Relaxed crystal structures

MoBO3 (R-3c), relaxed in HSE06:
{"group": "R-3c", "cell": {"a": 4.765, "c": 15.199}, "sites": [["Mo", "6b", 0, 0, 0], ["B", "6a", 0, 0, 0.25], ["O", "18e", 0.2882, 0, 0.25]]}

MoBO3 (C2/c), relaxed in r2SCAN+U:
{"group": "C2/c", "cell": {"a": 9.052, "b": 8.749, "c": 4.657, "beta": 98.93}, "sites": [["Mo", "4e", 0, 0.8944, 0.25], ["Mo", "4e", 0, 0.2879, 0.25], ["B", "8f", 0.3027, 0.0787, 0.2041], ["O", "8f", 0.1343, 0.0905, 0.1606], ["O", "8f", 0.3674, 0.214, 0.3393], ["O", "8f", 0.3482, 0.0534, 0.906]]}

MoBO3 (C2/c), relaxed in HSE06:
{"group": "C2/c", "cell": {"a": 9.107, "b": 8.609, "c": 4.498, "beta": 98.8}, "sites": [["Mo", "4e", 0, 0.8811, 0.25], ["Mo", "4e", 0, 0.2668, 0.25], ["B", "8f", 0.3059, 0.0734, 0.1959], ["O", "8f", 0.1376, 0.0809, 0.1514], ["O", "8f", 0.3641, 0.2119, 0.3448], ["O", "8f", 0.3534, 0.0606, 0.8949]]}
